Relaxed point defects in KCuTe (P63/mmc)

Each is one defect in a periodic cell, named by the atoms that it adds and removes. Nearby atoms may have rearranged, and its site needn't be the most stable one. Unless it was free, the lattice is the bulk crystal's, which may come from another functional.

Cu in place of one Te atom (Cu19K18Te17, charge +1), relaxed in r2SCAN:
54
Lattice="0 0 10.0636 13.3241 0 0 6.662 11.539 0" pbc="T T T"
K 2.224 3.848 0.013
K 6.663 3.845 0.007
K 11.104 3.846 0.014
K 4.448 7.684 0.014
K 8.877 7.682 0.016
K 13.326 7.698 0.016
K 6.664 11.534 0.019
K 11.11 11.537 0.016
K 15.539 11.536 0.016
Te 2.221 1.287 2.511
Te 6.664 1.286 2.514
Te 11.108 1.287 2.513
Cu 4.443 2.566 2.494
Cu 8.884 2.567 2.496
Cu 13.325 2.568 2.493
Te 4.443 5.129 2.511
Te 8.885 5.13 2.512
Te 13.326 5.132 2.511
Cu 6.663 6.411 2.494
Cu 11.103 6.413 2.494
Cu 15.548 6.412 2.494
Te 6.664 8.979 2.514
Te 11.104 8.978 2.513
Te 15.548 8.978 2.512
Cu 8.883 10.259 2.497
Cu 13.325 10.259 2.494
Cu 17.767 10.259 2.496
K 2.219 3.843 5.01
K 6.661 3.845 5.012
K 11.103 3.848 5.006
K 4.446 7.683 4.999
K 8.875 7.682 4.997
K 13.325 7.697 4.998
K 6.664 11.537 5.001
K 11.11 11.537 5
K 15.541 11.537 4.997
Cu 2.21 1.282 7.527
Cu 6.666 1.28 7.518
Cu 11.105 1.278 7.527
Te 4.41 2.574 7.542
Te 8.915 2.58 7.541
Cu 13.332 2.58 7.544
Cu 4.441 5.14 7.521
Cu 8.884 5.147 7.524
Cu 13.323 5.095 7.524
Te 6.66 6.401 7.548
Te 11.113 6.385 7.542
Te 15.534 6.385 7.54
Cu 6.67 8.954 7.525
Cu 11.098 8.99 7.521
Cu 15.552 8.993 7.521
Te 8.851 10.266 7.542
Te 13.323 10.253 7.549
Te 17.804 10.264 7.54

Cu in place of one Te atom (Cu19K18Te17, charge -1), relaxed in r2SCAN:
54
Lattice="0 0 10.0636 13.3241 0 0 6.662 11.539 0" pbc="T T T"
Te 2.221 1.29 2.491
Te 6.666 1.284 2.516
Te 11.106 1.289 2.548
Cu 4.44 2.57 2.476
Cu 13.325 2.566 2.518
Te 4.441 5.136 2.508
Te 8.893 5.134 2.522
Te 13.328 5.124 2.517
Cu 6.667 6.422 2.517
Cu 11.111 6.409 2.53
Cu 15.544 6.411 2.489
Te 6.666 8.996 2.519
Te 11.106 8.982 2.516
Te 15.55 8.983 2.517
Cu 8.881 10.27 2.493
Cu 13.328 10.262 2.515
Cu 17.772 10.269 2.546
Cu 8.889 2.57 2.558
K 4.417 0.034 5.049
K 8.88 7.703 5.04
K 13.335 7.668 5.039
K 17.766 7.697 5.043
K 8.902 0.023 5.078
K 11.162 3.742 5.141
K 2.223 3.813 5.068
K 6.662 3.839 5.05
K 13.306 0.134 5.155
Cu 2.116 1.467 7.405
Cu 6.661 1.254 7.549
Te 4.482 2.547 7.538
Cu 13.353 5.005 7.506
Cu 8.871 5.106 7.532
Te 11.129 6.342 7.53
Te 6.669 6.423 7.548
Cu 11.078 8.949 7.542
Cu 15.564 8.949 7.55
Cu 6.665 8.987 7.542
Te 13.318 10.213 7.548
Te 8.88 10.303 7.545
Te 17.757 10.266 7.546
Te 8.827 2.548 7.557
Cu 13.289 2.47 7.56
Cu 4.466 5.105 7.564
Te 15.546 6.358 7.56
Cu 11.196 1.428 7.701
K 4.432 0.025 10.028
K 8.92 0.031 10.041
K 13.317 0.119 9.955
K 6.668 3.839 10.047
K 11.117 3.792 10.008
K 15.494 3.762 9.962
K 4.449 7.703 10.054
K 8.885 7.699 10.052
K 13.329 7.672 10.057

Cu in place of one Te atom (Cu19K18Te17, charge -3), relaxed in r2SCAN:
54
Lattice="0 0 10.0636 13.3241 0 0 6.662 11.539 0" pbc="T T T"
Te 2.225 1.277 2.463
Te 6.668 1.284 2.528
Te 11.102 1.283 2.476
Cu 4.435 2.559 2.497
Cu 8.891 2.564 2.486
Cu 13.326 2.566 2.524
Te 4.436 5.13 2.53
Te 8.89 5.133 2.53
Cu 6.662 6.417 2.521
Cu 11.109 6.413 2.549
Te 6.663 8.988 2.501
Te 11.111 8.986 2.511
Te 15.545 8.983 2.514
Cu 8.882 10.263 2.464
Cu 13.328 10.262 2.533
Cu 17.767 10.267 2.46
Te 13.319 5.137 2.596
Cu 15.532 6.411 2.576
K 4.349 0.047 5.111
K 8.979 0.045 5.123
K 13.311 0.068 5.135
K 6.666 3.837 5.072
K 15.43 3.798 5.141
K 8.885 7.73 5.073
K 13.326 7.688 5.094
K 17.782 7.729 5.074
K 11.239 3.758 5.173
Cu 2.053 1.449 7.32
Cu 11.254 1.416 7.401
Cu 13.301 2.522 7.499
Te 4.451 2.557 7.52
Te 8.853 2.562 7.547
Cu 4.444 5.124 7.504
Cu 8.893 5.124 7.504
Te 11.135 6.379 7.457
Te 15.528 6.38 7.467
Cu 6.657 1.293 7.579
Te 6.668 6.411 7.551
Cu 11.076 8.938 7.58
Cu 15.573 8.941 7.577
Cu 6.67 8.976 7.594
Te 13.322 10.236 7.564
Te 17.759 10.241 7.644
Te 8.894 10.265 7.654
Cu 13.361 4.868 7.941
K 13.322 0.313 9.812
K 4.432 0.042 9.995
K 8.912 0.037 9.989
K 2.207 3.773 9.97
K 6.661 3.835 10.022
K 11.13 3.782 9.964
K 13.329 7.565 10.011
K 8.903 7.669 10.035
K 17.743 7.661 10.033

Cu in place of one Te atom (Cu19K18Te17, charge -2, atomic moments summing to 0.5 μB), relaxed in r2SCAN:
54
Lattice="0 0 10.0636 13.3241 0 0 6.662 11.539 0" pbc="T T T"
Te 2.22 1.285 2.482
Te 6.666 1.289 2.52
Te 11.107 1.287 2.505
Cu 4.435 2.568 2.5
Cu 8.893 2.57 2.522
Cu 13.326 2.571 2.512
Te 4.441 5.136 2.518
Te 8.891 5.134 2.522
Cu 6.666 6.421 2.523
Te 6.665 8.993 2.503
Te 11.108 8.984 2.516
Te 15.549 8.983 2.515
Cu 8.881 10.268 2.464
Cu 13.329 10.264 2.525
Cu 17.772 10.27 2.48
Te 13.323 5.134 2.56
Cu 11.109 6.411 2.565
Cu 15.54 6.411 2.558
K 4.387 0.041 5.08
K 8.944 0.039 5.101
K 13.308 0.095 5.149
K 6.665 3.84 5.059
K 15.475 3.794 5.125
K 8.884 7.714 5.06
K 13.332 7.666 5.075
K 17.772 7.711 5.061
K 11.199 3.756 5.158
Cu 2.093 1.465 7.402
Cu 11.216 1.423 7.492
Cu 13.293 2.486 7.504
Te 4.473 2.557 7.531
Te 8.832 2.555 7.547
Cu 4.456 5.118 7.527
Cu 8.884 5.116 7.531
Te 11.138 6.357 7.501
Te 15.535 6.368 7.51
Cu 6.656 1.269 7.555
Te 6.67 6.418 7.55
Cu 11.076 8.939 7.559
Cu 15.564 8.941 7.57
Cu 6.666 8.981 7.597
Te 13.318 10.222 7.554
Te 17.754 10.249 7.591
Te 8.887 10.28 7.592
Cu 13.359 4.915 7.768
K 13.315 0.229 9.861
K 4.424 0.041 10.005
K 8.917 0.036 10.004
K 2.188 3.78 9.964
K 6.662 3.84 10.033
K 11.142 3.775 9.962
K 13.331 7.615 10.034
K 8.897 7.688 10.043
K 17.758 7.683 10.041

One interstitial Cu atom (Cu37K36Te36, charge +1), relaxed in r2SCAN:
109
Lattice="13.3241 0 0 6.662 11.539 0 0 0 20.1273" pbc="T T T"
Te 6.656 1.247 2.515
Te 2.265 1.309 2.518
Te 11.042 1.321 2.519
Cu 13.32 2.532 2.504
Cu 4.54 2.625 2.493
Cu 8.766 2.633 2.492
Te 4.407 5.143 2.515
Te 8.916 5.148 2.516
Te 13.325 5.107 2.518
Cu 6.661 6.278 2.489
Cu 11.132 6.429 2.492
Cu 15.52 6.431 2.497
Te 6.666 8.899 2.515
Te 11.085 8.988 2.508
Te 15.568 8.99 2.511
Cu 13.327 10.229 2.49
Cu 8.851 10.271 2.491
Cu 17.799 10.276 2.489
Cu 19.983 11.538 2.528
K 6.661 3.848 5.09
K 11.112 3.861 5.106
K 15.54 3.858 5.103
K 8.9 7.699 5.103
K 13.327 7.7 5.066
K 17.759 7.697 5.1
K 11.107 11.531 5.099
K 15.541 11.534 5.101
K 0.001 0.001 5.425
Cu 2.229 1.288 7.612
Cu 6.664 1.285 7.594
Cu 11.1 1.291 7.612
Te 4.447 2.57 7.58
Te 8.883 2.571 7.582
Te 13.328 2.588 7.632
Cu 4.444 5.131 7.595
Cu 8.886 5.132 7.595
Cu 13.328 5.147 7.6
Te 6.666 6.411 7.581
Te 11.108 6.415 7.588
Te 15.55 6.416 7.584
Cu 6.666 8.97 7.611
Cu 11.12 8.97 7.597
Cu 15.537 8.972 7.593
Te 8.903 10.252 7.632
Te 13.329 10.262 7.582
Te 17.755 10.254 7.632
K 0 0.002 10.122
K 4.453 0.006 10.104
K 8.872 0.007 10.105
K 6.662 3.847 10.092
K 2.231 3.855 10.105
K 11.095 3.854 10.105
K 4.44 7.682 10.105
K 8.883 7.682 10.105
K 13.326 7.694 10.098
Te 2.222 1.283 12.577
Te 6.659 1.282 12.578
Te 11.097 1.282 12.578
Cu 4.441 2.565 12.555
Cu 8.878 2.565 12.556
Cu 13.322 2.565 12.552
Te 4.439 5.126 12.577
Te 8.879 5.126 12.576
Te 13.321 5.128 12.579
Cu 6.66 6.408 12.555
Cu 11.102 6.411 12.556
Cu 15.542 6.411 12.556
Te 6.659 8.969 12.577
Te 11.101 8.973 12.577
Te 15.542 8.974 12.578
Cu 8.881 10.256 12.551
Cu 13.322 10.256 12.556
Cu 17.763 10.256 12.551
K 0 0.002 15.044
K 4.455 0.004 15.06
K 8.871 0.003 15.061
K 6.663 3.849 15.07
K 2.232 3.857 15.058
K 11.094 3.857 15.058
K 4.438 7.683 15.061
K 8.886 7.682 15.058
K 13.328 7.698 15.066
Te 13.328 2.59 17.539
Te 8.903 10.252 17.538
Te 17.755 10.254 17.541
Cu 2.228 1.289 17.565
Cu 6.665 1.286 17.58
Cu 11.101 1.29 17.565
Te 4.447 2.571 17.595
Te 8.884 2.571 17.594
Cu 4.444 5.132 17.58
Cu 8.887 5.132 17.578
Cu 13.326 5.149 17.575
Te 6.666 6.411 17.595
Te 11.108 6.416 17.592
Te 15.549 6.416 17.6
Cu 6.665 8.97 17.566
Cu 11.12 8.971 17.57
Cu 15.536 8.972 17.572
Te 13.329 10.262 17.602
K 13.325 0.003 19.752
K 8.882 0 20.069
K 6.661 3.846 20.07
K 11.114 3.856 20.063
K 15.538 3.854 20.068
K 8.897 7.697 20.057
K 13.327 7.696 20.1
K 17.762 7.695 20.067
K 11.107 11.536 20.065

Te in place of one Cu atom (Cu35K36Te37, charge +1), relaxed in r2SCAN:
108
Lattice="13.3241 0 0 6.662 11.539 0 0 0 20.1273" pbc="T T T"
Te 2.599 1.089 2.517
Te 10.724 1.075 2.515
Te 6.66 1.243 2.516
Cu 4.569 2.625 2.509
Cu 8.776 2.615 2.491
Te 13.365 2.6 2.526
Te 4.464 5.148 2.514
Te 8.855 5.138 2.514
Te 13.338 5.545 2.515
Cu 6.663 6.415 2.502
Cu 11.007 6.46 2.504
Cu 15.654 6.494 2.496
Te 6.648 8.953 2.516
Te 11.105 8.98 2.514
Te 15.51 8.994 2.517
Cu 8.869 10.156 2.507
Cu 13.307 10.25 2.491
Cu 17.752 10.157 2.501
K 13.305 0.024 5.064
K 11.11 3.819 5.065
K 15.542 3.845 5.097
K 6.663 3.857 5.105
K 4.445 7.694 5.104
K 8.87 7.691 5.105
K 13.324 7.776 5.185
K 11.175 11.501 5.186
K 15.473 11.5 5.171
Cu 2.221 1.287 7.588
Cu 6.665 1.294 7.609
Cu 11.105 1.285 7.585
Te 4.443 2.572 7.587
Te 8.888 2.572 7.582
Te 13.326 2.569 7.58
Cu 4.445 5.133 7.591
Cu 8.883 5.133 7.587
Cu 13.326 5.13 7.589
Te 6.665 6.418 7.582
Te 11.105 6.411 7.569
Te 15.55 6.414 7.583
Cu 6.664 8.979 7.587
Cu 11.101 8.976 7.6
Cu 15.552 8.976 7.604
Te 8.882 10.264 7.57
Te 17.772 10.262 7.576
Te 13.328 10.264 7.666
K 0.002 0.006 10.092
K 4.429 0.01 10.105
K 8.899 0.012 10.104
K 15.543 3.849 10.094
K 6.664 3.855 10.091
K 11.108 3.851 10.092
K 4.444 7.697 10.092
K 8.884 7.696 10.09
K 13.324 7.683 10.106
Te 2.218 1.285 12.581
Te 6.661 1.285 12.577
Te 11.104 1.285 12.581
Cu 4.441 2.569 12.569
Cu 8.882 2.569 12.569
Cu 13.324 2.568 12.594
Te 4.44 5.131 12.577
Te 8.881 5.131 12.578
Te 13.323 5.129 12.581
Cu 6.662 6.414 12.567
Cu 11.101 6.414 12.57
Cu 15.545 6.414 12.568
Te 6.661 8.976 12.578
Te 11.101 8.976 12.578
Te 15.544 8.977 12.577
Cu 8.881 10.26 12.57
Cu 13.323 10.261 12.566
Cu 17.766 10.26 12.569
K 0.003 0.005 15.074
K 4.429 0.011 15.057
K 8.898 0.013 15.057
K 6.665 3.858 15.07
K 11.105 3.855 15.074
K 15.546 3.854 15.072
K 4.445 7.699 15.069
K 8.884 7.699 15.072
K 13.325 7.683 15.056
Te 13.328 10.264 17.497
Cu 2.221 1.289 17.583
Cu 6.666 1.295 17.556
Cu 11.107 1.288 17.583
Te 4.443 2.574 17.582
Te 8.89 2.574 17.59
Te 13.327 2.572 17.59
Cu 4.446 5.136 17.58
Cu 8.884 5.135 17.583
Cu 13.327 5.132 17.582
Te 6.667 6.42 17.587
Te 11.107 6.412 17.601
Te 15.55 6.416 17.587
Cu 6.666 8.982 17.582
Cu 11.101 8.976 17.566
Cu 15.552 8.978 17.563
Te 8.884 10.266 17.603
Te 17.772 10.265 17.593
K 13.324 7.777 19.979
K 11.176 11.502 19.977
K 15.473 11.5 19.991
K 13.304 0.023 20.103
K 2.226 3.847 20.061
K 11.107 3.82 20.098
K 6.662 3.857 20.052
K 4.447 7.695 20.056
K 8.872 7.69 20.056

One Cu vacancy (Cu35K36Te36, charge -1), relaxed in r2SCAN:
107
Lattice="13.3241 0 0 6.662 11.539 0 0 0 20.1273" pbc="T T T"
K 17.762 7.698 0.049
K 4.429 0.008 0.064
K 8.888 0.006 0.057
K 13.325 0.078 0.11
K 6.662 3.844 0.051
K 11.165 3.813 0.107
K 15.495 3.818 0.104
K 8.887 7.7 0.052
K 13.323 7.682 0.062
Te 2.232 1.285 2.523
Te 6.657 1.284 2.516
Te 11.076 1.27 2.514
Cu 4.437 2.539 2.518
Cu 8.883 2.539 2.497
Te 4.438 5.128 2.516
Te 8.885 5.125 2.513
Te 13.329 5.136 2.517
Cu 6.663 6.415 2.496
Cu 11.133 6.417 2.501
Cu 15.518 6.422 2.504
Te 6.659 8.983 2.515
Te 11.097 8.972 2.516
Te 15.542 8.971 2.513
Cu 8.901 10.282 2.515
Cu 13.321 10.257 2.496
Cu 17.741 10.276 2.496
K 13.321 0.076 4.929
K 11.163 3.813 4.929
K 15.496 3.822 4.938
K 4.432 0.007 4.978
K 8.889 0.006 4.977
K 6.665 3.846 4.988
K 8.887 7.698 4.986
K 13.324 7.683 4.974
K 17.763 7.7 4.986
Cu 2.223 1.286 7.518
Cu 6.665 1.286 7.517
Cu 11.106 1.286 7.517
Te 4.444 2.571 7.532
Te 8.888 2.57 7.53
Cu 4.442 5.132 7.514
Cu 8.887 5.131 7.513
Cu 13.326 5.131 7.517
Te 6.666 6.417 7.533
Te 11.106 6.413 7.529
Te 15.548 6.414 7.531
Cu 6.664 8.982 7.514
Cu 11.105 8.978 7.517
Cu 15.548 8.979 7.517
Te 8.884 10.264 7.532
Te 13.327 10.262 7.535
Te 17.77 10.264 7.531
Te 13.328 2.569 7.552
K 0 0.002 10.045
K 4.441 0.003 10.038
K 8.884 0.003 10.037
K 2.221 3.848 10.045
K 6.663 3.848 10.037
K 11.103 3.848 10.045
K 8.884 7.695 10.037
K 13.324 7.694 10.037
K 17.765 7.695 10.037
Cu 13.322 10.258 12.549
Te 2.218 1.282 12.581
Te 6.66 1.282 12.573
Te 11.101 1.282 12.581
Cu 4.44 2.565 12.551
Cu 8.881 2.565 12.551
Cu 13.322 2.565 12.604
Te 4.439 5.128 12.574
Te 8.88 5.128 12.574
Te 13.322 5.128 12.581
Cu 6.66 6.412 12.552
Cu 11.102 6.412 12.551
Cu 15.543 6.412 12.55
Te 6.66 8.974 12.575
Te 11.101 8.975 12.573
Te 15.542 8.975 12.573
Cu 8.881 10.258 12.551
Cu 17.764 10.258 12.551
K 4.44 0.004 15.122
K 8.884 0.003 15.123
K 6.662 3.849 15.123
K 2.226 3.852 15.121
K 11.098 3.852 15.123
K 8.883 7.695 15.123
K 13.324 7.694 15.121
K 17.765 7.696 15.123
K 6.662 11.535 15.123
Te 4.444 2.569 17.639
Te 8.887 2.569 17.639
Te 13.327 2.568 17.616
Te 6.665 6.415 17.636
Te 11.106 6.413 17.639
Te 15.548 6.413 17.638
Te 8.884 10.263 17.64
Te 13.326 10.26 17.636
Te 17.77 10.262 17.64
Cu 2.223 1.285 17.654
Cu 6.664 1.285 17.654
Cu 11.105 1.285 17.655
Cu 4.441 5.13 17.654
Cu 8.886 5.13 17.655
Cu 13.326 5.131 17.653
Cu 6.664 8.98 17.655
Cu 11.104 8.977 17.653
Cu 15.547 8.977 17.654
